Relaxed crystal structures

PaSn4 (I4/m), relaxed in r2SCAN:
{"group": "I4/m", "cell": {"a": 7.809, "c": 4.207}, "sites": [["Pa", "2a", 0, 0, 0], ["Sn", "8h", 0.1964, 0.3791, 0]]}

PaSn4 (I4/m), relaxed in PBEsol:
{"group": "I4/m", "cell": {"a": 7.711, "c": 4.164}, "sites": [["Pa", "2a", 0, 0, 0], ["Sn", "8h", 0.1968, 0.3811, 0]]}

BaSn4 (Cmcm), relaxed in r2SCAN:
{"group": "Cmcm", "cell": {"a": 4.639, "b": 17.705, "c": 7.47}, "sites": [["Ba", "4c", 0, 0.1121, 0.25], ["Sn", "8f", 0, 0.3057, 0.0563], ["Sn", "4c", 0, 0.9088, 0.25], ["Sn", "4b", 0, 0.5, 0]]}

TlSn4 (P-3m1), relaxed in r2SCAN:
{"group": "P-3m1", "cell": {"a": 4.481, "c": 9.886}, "sites": [["Tl", "1a", 0, 0, 0], ["Sn", "2d", "1/3", "2/3", 0.2324], ["Sn", "2c", 0, 0, 0.3556]]}

TlSn4 (R-3m), relaxed in r2SCAN:
{"group": "R-3m", "cell": {"a": 4.548, "c": 28.159}, "sites": [["Tl", "3a", 0, 0, 0], ["Sn", "6c", 0, 0, 0.2573], ["Sn", "6c", 0, 0, 0.4488]]}

LuSn4 (R-3m), relaxed in r2SCAN:
{"group": "R-3m", "cell": {"a": 4.405, "c": 28.381}, "sites": [["Lu", "3a", 0, 0, 0], ["Sn", "6c", 0, 0, 0.2703], ["Sn", "6c", 0, 0, 0.4448]]}

PaSn4 (P4/mmm), relaxed in r2SCAN:
{"group": "P4/mmm", "cell": {"a": 4.549, "c": 12.534}, "sites": [["Pa", "2g", 0, 0, 0.3089], ["Sn", "2e", 0, 0.5, 0.5], ["Sn", "2h", 0.5, 0.5, 0.3111], ["Sn", "4i", 0, 0.5, 0.1169]]}

ThSn4 (P4/mmm), relaxed in r2SCAN:
{"group": "P4/mmm", "cell": {"a": 4.625, "c": 12.884}, "sites": [["Th", "2g", 0, 0, 0.3082], ["Sn", "2e", 0, 0.5, 0.5], ["Sn", "2h", 0.5, 0.5, 0.3108], ["Sn", "4i", 0, 0.5, 0.1142]]}

PaSn4 (P4/mmm), relaxed in PBEsol:
{"group": "P4/mmm", "cell": {"a": 4.503, "c": 12.387}, "sites": [["Pa", "2g", 0, 0, 0.3107], ["Sn", "2e", 0, 0.5, 0.5], ["Sn", "2h", 0.5, 0.5, 0.3116], ["Sn", "4i", 0, 0.5, 0.1179]]}
